Relaxed structures: Pnma YAlO3(001) on Pnma NdGaO3(001)

1 cell of YAlO3(001) on 1 of NdGaO3(001), with [100] along [100]; the film is strained by +4.8% and +3.7% in the plane and −2.8% along its normal. The learned potential PET-MAD placed the film on the substrate, for up to three pairs of terminations. DFT then relaxed up to 6 Å on each side of the interface, with the rest of the substrate held and the rest of the film rigid, and the same atoms of each slab alone.

The interface (14 Al, 14 Ga, 14 Nd, 84 O and 14 Y atoms), relaxed in r2SCAN+rVV10:
140
Lattice="5.5025 0 0 0 7.7085 0 0 0 50.4" pbc="T T F"
O 1.823 0.044 7.215
O 1.821 3.811 7.216
O 5.271 5.782 7.822
Nd 2.832 1.931 8.149
Nd 2.754 5.785 8.131
Ga 0.217 3.917 8.216
Ga 0.218 7.65 8.215
O 5.381 1.927 8.256
O 4.04 4.003 9.367
O 4.041 7.559 9.368
O 1.213 4.1 9.838
O 1.214 7.458 9.836
O 2.672 1.927 10.568
Nd 0.121 1.928 10.884
Nd 5.337 5.782 10.893
Ga 2.776 0.013 10.96
Ga 2.776 3.843 10.961
O 2.856 5.782 11.282
O 4.34 0.293 12.131
O 4.34 3.561 12.131
O 1.591 0.33 12.551
O 1.591 3.524 12.551
O 0.095 5.781 13.263
Nd 2.995 1.927 13.64
Ga 0 0 13.696
Ga 0 3.854 13.696
Nd 2.507 5.781 13.753
O 5.408 1.927 14.13
O 3.911 4.184 14.842
O 3.911 7.379 14.842
O 1.16 4.184 15.262
O 1.16 7.379 15.262
O 2.657 1.927 15.974
Ga 2.751 0 16.408
Ga 2.751 3.854 16.408
Nd 5.259 5.781 16.352
Nd 0.244 1.927 16.464
O 2.846 5.781 16.841
O 4.343 0.33 17.554
O 4.343 3.524 17.554
O 1.591 0.33 17.974
O 1.591 3.524 17.974
O 0.095 5.781 18.686
Ga 0 0 19.119
Nd 2.995 1.927 19.063
Ga 0 3.854 19.119
Nd 2.507 5.781 19.176
O 5.408 1.927 19.553
O 3.918 4.182 20.272
O 3.918 7.381 20.272
O 1.163 4.186 20.678
O 1.162 7.377 20.678
O 2.653 1.927 21.398
Ga 2.748 0.002 21.829
Ga 2.748 3.852 21.829
Nd 5.259 5.781 21.782
Nd 0.238 1.927 21.88
O 2.84 5.781 22.247
O 4.336 0.343 22.984
O 4.336 3.512 22.984
O 1.567 0.331 23.386
O 1.567 3.523 23.386
O 0.058 5.781 24.131
Nd 2.997 1.927 24.47
Ga 5.491 0.01 24.56
Ga 5.491 3.845 24.56
Nd 2.473 5.782 24.576
O 5.412 1.927 25.041
O 3.86 4.186 25.654
O 3.86 7.378 25.654
O 1.171 4.215 26.114
O 1.171 7.348 26.114
O 2.63 1.927 26.784
Y 5.188 5.782 27.027
Al 2.775 3.864 27.163
Al 2.774 7.699 27.163
Y 0.37 1.927 27.255
O 2.935 5.781 27.593
O 4.42 0.357 28.155
O 4.42 3.498 28.155
O 1.654 0.346 28.652
O 1.654 3.509 28.652
O 0.159 5.781 29.218
Y 3.126 1.927 29.54
Al 0.02 3.858 29.657
Al 0.019 7.704 29.657
Y 2.414 5.782 29.772
O 5.383 1.927 30.083
O 3.885 4.218 30.668
O 3.885 7.346 30.669
O 1.129 4.219 31.158
O 1.129 7.344 31.157
O 2.634 1.928 31.734
Y 5.17 5.781 32.058
Al 2.768 0 32.166
Al 2.767 3.855 32.167
Y 0.365 1.927 32.275
O 2.901 5.782 32.599
O 4.4 0.365 33.186
O 4.397 3.488 33.186
O 1.647 0.366 33.661
O 1.647 3.487 33.66
O 0.15 5.782 34.247
Y 3.117 1.926 34.57
Al 0.016 0 34.68
Al 0.016 3.853 34.679
Y 2.419 5.78 34.788
O 5.385 1.927 35.111
O 3.889 4.22 35.698
O 3.888 7.342 35.699
O 1.136 4.22 36.173
O 1.139 7.342 36.172
O 2.634 1.928 36.759
Y 5.17 5.781 37.083
Al 2.768 0 37.192
Al 2.767 3.855 37.192
Y 0.365 1.927 37.301
O 2.901 5.782 37.624
O 4.42 0.376 38.165
O 4.42 3.478 38.165
O 1.637 0.374 38.697
O 1.637 3.481 38.697
O 0.178 5.781 39.297
Y 3.097 1.927 39.587
Al 0.019 0.005 39.706
Al 0.018 3.849 39.706
Y 2.394 5.779 39.855
O 5.343 1.926 40.147
O 3.865 4.152 40.569
O 3.866 7.406 40.569
O 1.139 4.165 41.292
O 1.14 7.395 41.29
O 2.507 1.927 41.955
Al 2.905 3.878 42.098
Al 2.904 7.683 42.096
Y 5.135 5.784 42.235
Y 0.082 1.931 42.334
O 2.875 5.78 42.399
O 4.448 0.17 43.058
O 4.448 3.684 43.06

The strained slab of Pnma YAlO3(001) alone (14 Al, 42 O and 14 Y atoms), relaxed in r2SCAN+rVV10:
70
Lattice="5.5025 0 0 0 7.7085 0 0 0 30.24" pbc="T T F"
O 1.101 4.028 6.749
O 1.101 7.538 6.749
O 2.659 1.929 7.406
Y 5.457 5.784 7.463
Y 0.411 1.929 7.562
Al 2.632 0.021 7.713
Al 2.632 3.837 7.713
O 3.033 5.783 7.858
O 4.401 0.313 8.499
O 4.401 3.544 8.5
O 1.678 0.297 9.239
O 1.678 3.56 9.239
O 0.195 5.783 9.646
Y 3.147 1.929 9.953
Al 0.018 3.862 10.093
Al 0.018 7.704 10.093
Y 2.433 5.783 10.224
O 5.364 1.929 10.491
O 3.9 4.223 11.094
O 3.9 7.344 11.094
O 1.117 4.234 11.629
O 1.117 7.332 11.629
O 2.636 1.929 12.174
Y 5.172 5.782 12.498
Al 2.77 0.001 12.607
Al 2.769 3.856 12.607
Y 0.368 1.928 12.716
O 2.903 5.784 13.039
O 4.402 0.367 13.627
O 4.399 3.489 13.627
O 1.649 0.368 14.101
O 1.649 3.489 14.1
O 0.152 5.783 14.687
Y 3.119 1.927 15.011
Al 0.018 0.001 15.121
Al 0.018 3.855 15.12
Y 2.421 5.781 15.229
O 5.388 1.929 15.552
O 3.891 4.221 16.138
O 3.89 7.343 16.139
O 1.138 4.221 16.614
O 1.141 7.343 16.613
O 2.636 1.929 17.2
Y 5.172 5.782 17.524
Al 2.77 0.001 17.632
Al 2.769 3.856 17.632
Y 0.368 1.928 17.741
O 2.903 5.784 18.065
O 4.422 0.378 18.606
O 4.422 3.48 18.606
O 1.639 0.375 19.137
O 1.639 3.483 19.137
O 0.18 5.783 19.738
Y 3.099 1.929 20.028
Al 0.021 0.006 20.146
Al 0.02 3.85 20.147
Y 2.397 5.781 20.296
O 5.345 1.928 20.588
O 3.867 4.154 21.01
O 3.869 7.408 21.01
O 1.141 4.166 21.733
O 1.142 7.397 21.73
O 2.509 1.929 22.396
Al 2.907 3.879 22.539
Al 2.906 7.685 22.536
Y 5.137 5.785 22.675
Y 0.084 1.932 22.774
O 2.877 5.781 22.84
O 4.45 0.171 23.498
O 4.45 3.686 23.501

The interface (14 Al, 14 Ga, 14 Nd, 84 O and 14 Y atoms), relaxed in r2SCAN+rVV10:
140
Lattice="5.5025 0 0 0 7.7085 0 0 0 50.4" pbc="T T F"
O 3.449 0.151 7.033
O 1.671 3.879 7.048
O 0.166 6.019 7.727
Ga 5.07 0.04 7.992
Nd 2.657 2.074 8.097
Ga 0.163 4.015 8.085
Nd 2.57 5.934 8.062
O 0.077 1.833 8.206
O 4.004 4.089 8.919
O 4.171 7.469 9.625
O 1.39 7.52 9.662
O 1.181 4.035 9.752
O 2.804 1.987 10.523
Nd 0.1 1.84 10.784
Nd 5.409 5.813 10.831
Ga 2.779 0.016 10.933
Ga 2.717 3.843 10.984
O 2.833 5.734 11.24
O 4.379 3.582 12.02
O 4.317 0.293 12.16
O 1.591 0.33 12.51
O 1.591 3.524 12.51
O 0.095 5.781 13.222
Nd 2.995 1.927 13.6
Ga 0 0 13.656
Ga 0 3.854 13.656
Nd 2.507 5.781 13.712
O 5.408 1.927 14.089
O 3.911 4.184 14.801
O 3.911 7.379 14.801
O 1.16 4.184 15.222
O 1.16 7.379 15.222
O 2.657 1.927 15.934
Nd 5.259 5.781 16.311
Ga 2.751 0 16.367
Nd 0.244 1.927 16.424
Ga 2.751 3.854 16.367
O 2.846 5.781 16.801
O 4.343 0.33 17.513
O 4.343 3.524 17.513
O 1.591 0.33 17.933
O 1.591 3.524 17.933
O 0.095 5.781 18.645
Nd 2.995 1.927 19.022
Ga 0 0 19.079
Ga 0 3.854 19.079
Nd 2.507 5.781 19.135
O 5.408 1.927 19.512
O 3.917 4.182 20.231
O 3.917 7.381 20.232
O 1.162 4.186 20.638
O 1.162 7.377 20.638
O 2.653 1.927 21.357
Nd 5.259 5.781 21.741
Ga 2.748 0.002 21.788
Nd 0.237 1.927 21.839
Ga 2.748 3.852 21.788
O 2.84 5.781 22.206
O 4.335 0.342 22.944
O 4.335 3.511 22.943
O 1.567 0.331 23.345
O 1.566 3.523 23.345
O 0.057 5.781 24.09
Nd 2.996 1.927 24.429
Ga 5.49 0.009 24.519
Ga 5.49 3.845 24.519
Nd 2.473 5.781 24.536
O 5.412 1.927 25.001
O 3.86 4.185 25.614
O 3.86 7.377 25.613
O 1.17 4.214 26.073
O 1.17 7.348 26.074
O 2.629 1.927 26.744
Y 5.188 5.781 26.987
Al 2.773 3.864 27.122
Al 2.774 7.699 27.122
Y 0.369 1.927 27.215
O 2.935 5.781 27.553
O 4.419 0.356 28.115
O 4.419 3.498 28.114
O 1.654 0.345 28.611
O 1.654 3.508 28.612
O 0.158 5.781 29.178
Y 3.126 1.927 29.5
Al 0.019 3.859 29.616
Al 0.019 7.704 29.616
Y 2.413 5.781 29.731
O 5.383 1.927 30.042
O 3.884 4.217 30.628
O 3.884 7.345 30.628
O 1.128 4.218 31.117
O 1.128 7.343 31.117
O 2.633 1.926 31.694
Y 5.169 5.782 32.017
Al 2.766 0 32.126
Al 2.767 3.854 32.126
Y 0.365 1.928 32.235
O 2.9 5.781 32.558
O 4.397 0.366 33.146
O 4.399 3.489 33.145
O 1.647 0.367 33.619
O 1.646 3.488 33.62
O 0.15 5.781 34.206
Y 3.116 1.928 34.53
Al 0.015 0.001 34.639
Al 0.015 3.854 34.64
Y 2.418 5.783 34.748
O 5.385 1.927 35.071
O 3.887 4.221 35.658
O 3.888 7.343 35.657
O 1.138 4.221 36.132
O 1.136 7.343 36.133
O 2.633 1.926 36.719
Y 5.169 5.782 37.043
Al 2.766 0 37.151
Al 2.767 3.854 37.151
Y 0.365 1.928 37.26
O 2.9 5.781 37.584
O 4.418 0.354 38.168
O 4.375 3.478 38.16
O 1.64 0.392 38.63
O 1.65 3.476 38.743
O 0.196 5.687 39.167
Al 5.443 3.878 39.61
Al 0.016 7.627 39.633
Y 3.072 1.864 39.754
Y 2.498 5.809 39.755
O 5.358 2.043 40.215
O 3.895 4.285 40.706
O 4.026 7.35 40.671
O 1.191 7.151 40.943
O 1.246 4.263 41.676
O 2.547 1.735 41.978
Al 2.166 0.005 42.323
Al 2.952 4.3 42.298
Y 5.187 6.081 42.324
Y 0.17 2.308 42.397
O 2.946 6.128 42.731
O 0.601 0.234 43.243
O 4.369 3.875 43.244

The strained slab of Pnma YAlO3(001) alone (14 Al, 42 O and 14 Y atoms), relaxed in r2SCAN+rVV10:
70
Lattice="5.5025 0 0 0 7.7085 0 0 0 30.24" pbc="T T F"
O 1.171 3.822 6.517
O 4.942 7.472 6.529
O 2.589 1.571 7.026
Y 0.352 1.628 7.435
Y 5.383 5.394 7.354
Al 3.379 7.699 7.437
Al 2.583 3.401 7.461
O 2.977 5.979 7.781
O 4.285 3.45 8.06
O 4.338 0.559 8.822
O 1.507 0.355 9.09
O 1.641 3.419 9.054
O 0.18 5.654 9.539
Y 3.035 1.898 10.013
Y 2.46 5.849 10
Al 0.018 0.084 10.126
Al 0.097 3.83 10.155
O 5.341 2.022 10.584
O 3.887 4.228 11.011
O 3.892 7.32 11.124
O 1.165 4.232 11.597
O 1.115 7.353 11.589
O 2.635 1.926 12.176
Y 5.171 5.782 12.5
Al 2.768 0 12.609
Al 2.769 3.854 12.609
Y 0.366 1.928 12.717
O 2.902 5.781 13.041
O 4.399 0.366 13.628
O 4.401 3.489 13.628
O 1.648 0.367 14.102
O 1.648 3.488 14.103
O 0.151 5.781 14.689
Y 3.118 1.928 15.012
Al 0.017 0.001 15.121
Al 0.017 3.854 15.122
Y 2.42 5.783 15.23
O 5.386 1.927 15.553
O 3.889 4.221 16.141
O 3.89 7.343 16.14
O 1.14 4.221 16.614
O 1.137 7.343 16.615
O 2.635 1.926 17.201
Y 5.171 5.782 17.525
Al 2.768 0 17.634
Al 2.769 3.854 17.634
Y 0.366 1.928 17.743
O 2.902 5.781 18.066
O 4.376 3.478 18.642
O 4.42 0.354 18.65
O 1.642 0.392 19.113
O 1.651 3.476 19.226
O 0.198 5.687 19.649
Al 5.445 3.878 20.092
Al 0.017 7.627 20.115
Y 3.074 1.864 20.237
Y 2.5 5.809 20.237
O 5.36 2.043 20.697
O 3.897 4.285 21.188
O 4.027 7.35 21.153
O 1.193 7.151 21.426
O 1.248 4.263 22.158
O 2.549 1.735 22.461
Al 2.168 0.005 22.805
Al 2.954 4.3 22.781
Y 5.189 6.081 22.807
Y 0.172 2.308 22.879
O 2.948 6.128 23.213
O 0.603 0.234 23.726
O 4.37 3.875 23.726

The interface (14 Al, 14 Ga, 14 Nd, 84 O and 14 Y atoms), relaxed in r2SCAN+rVV10:
140
Lattice="5.5025 0 0 0 7.7085 0 0 0 50.4" pbc="T T F"
O 1.823 0.044 7.105
O 1.821 3.811 7.105
O 5.271 5.782 7.711
Nd 2.832 1.931 8.039
Nd 2.754 5.785 8.021
O 5.381 1.927 8.145
Ga 0.217 3.917 8.105
Ga 0.218 7.65 8.104
O 4.04 4.003 9.256
O 4.041 7.559 9.257
O 1.213 4.1 9.727
O 1.214 7.458 9.726
O 2.672 1.927 10.457
Ga 2.776 0.013 10.849
Nd 0.121 1.928 10.773
Ga 2.776 3.843 10.85
Nd 5.337 5.782 10.782
O 2.856 5.782 11.171
O 4.34 0.293 12.02
O 4.34 3.561 12.02
O 1.591 0.33 12.44
O 1.591 3.524 12.44
O 0.095 5.781 13.152
Nd 2.995 1.927 13.529
Ga 0 0 13.586
Ga 0 3.854 13.586
Nd 2.507 5.781 13.642
O 5.408 1.927 14.019
O 3.911 4.184 14.731
O 3.911 7.379 14.731
O 1.16 4.184 15.151
O 1.16 7.379 15.151
O 2.657 1.927 15.864
Nd 5.259 5.781 16.241
Ga 2.751 0 16.297
Ga 2.751 3.854 16.297
Nd 0.244 1.927 16.353
O 2.846 5.781 16.731
O 4.343 0.33 17.443
O 4.343 3.524 17.443
O 1.591 0.33 17.863
O 1.591 3.524 17.863
O 0.095 5.781 18.575
Ga 0 0 19.008
Nd 2.995 1.927 18.952
Ga 0 3.854 19.008
Nd 2.507 5.781 19.065
O 5.408 1.927 19.442
O 3.852 4.001 20.09
O 3.852 7.561 20.09
O 1.134 4.191 20.576
O 1.134 7.372 20.576
O 2.492 1.927 21.632
Ga 2.744 3.913 21.683
Ga 2.744 7.649 21.683
Nd 0.054 1.927 21.772
O 3.07 5.781 21.916
Nd 5.474 5.781 21.925
O 4.285 0.195 22.895
O 4.285 3.659 22.895
O 1.513 4.086 23.277
O 1.512 7.476 23.277
O 0.275 1.927 24.287
Nd 2.671 1.927 24.265
Nd 2.844 5.781 24.414
Ga 5.493 0.043 24.511
Ga 5.493 3.811 24.511
O 5.28 5.781 24.659
O 3.847 0.336 25.568
O 3.847 3.519 25.568
O 1.146 0.181 26.08
O 1.146 3.674 26.08
O 2.671 5.781 26.746
Y 5.218 1.927 26.932
Al 2.776 0.013 27.092
Al 2.776 3.841 27.093
Y 0.386 5.781 27.172
O 2.92 1.927 27.498
O 4.432 4.198 28.07
O 4.432 7.364 28.071
O 1.668 4.202 28.595
O 1.668 7.36 28.595
O 0.171 1.927 29.123
Y 3.137 5.781 29.456
Al 0.029 0.006 29.576
Al 0.029 3.848 29.576
Y 2.422 1.927 29.694
O 5.39 5.781 29.995
O 3.894 0.366 30.588
O 3.894 3.488 30.588
O 1.133 0.369 31.08
O 1.133 3.485 31.08
O 2.64 5.782 31.653
Y 5.176 1.926 31.977
Al 2.773 0 32.086
Al 2.774 3.854 32.086
Y 0.371 5.78 32.195
O 2.907 1.927 32.518
O 4.405 4.219 33.105
O 4.403 7.342 33.105
O 1.653 4.22 33.58
O 1.653 7.341 33.579
O 0.156 1.927 34.166
Y 3.122 5.78 34.489
Al 0.022 3.853 34.599
Al 0.022 7.707 34.598
Y 2.424 1.925 34.707
O 5.391 5.781 35.031
O 3.895 0.365 35.617
O 3.893 3.487 35.618
O 1.142 0.365 36.093
O 1.144 3.487 36.091
O 2.64 5.782 36.678
Y 5.176 1.926 37.002
Al 2.773 0 37.111
Al 2.774 3.854 37.111
Y 0.371 5.78 37.22
O 2.907 1.927 37.543
O 4.381 4.23 38.119
O 4.425 7.354 38.127
O 1.647 7.316 38.59
O 1.656 4.232 38.703
O 0.203 2.021 39.127
Al 0.022 0.081 39.593
Al 5.449 3.83 39.569
Y 2.504 1.899 39.714
Y 3.079 5.844 39.714
O 5.365 5.665 40.174
O 4.032 0.358 40.63
O 3.902 3.423 40.665
O 1.197 0.557 40.903
O 1.253 3.445 41.635
O 2.554 5.973 41.938
Y 5.194 1.627 42.284
Al 2.958 3.408 42.258
Al 2.172 7.702 42.282
Y 0.177 5.4 42.356
O 2.952 1.58 42.691
O 4.375 3.833 43.203
O 0.608 7.474 43.203
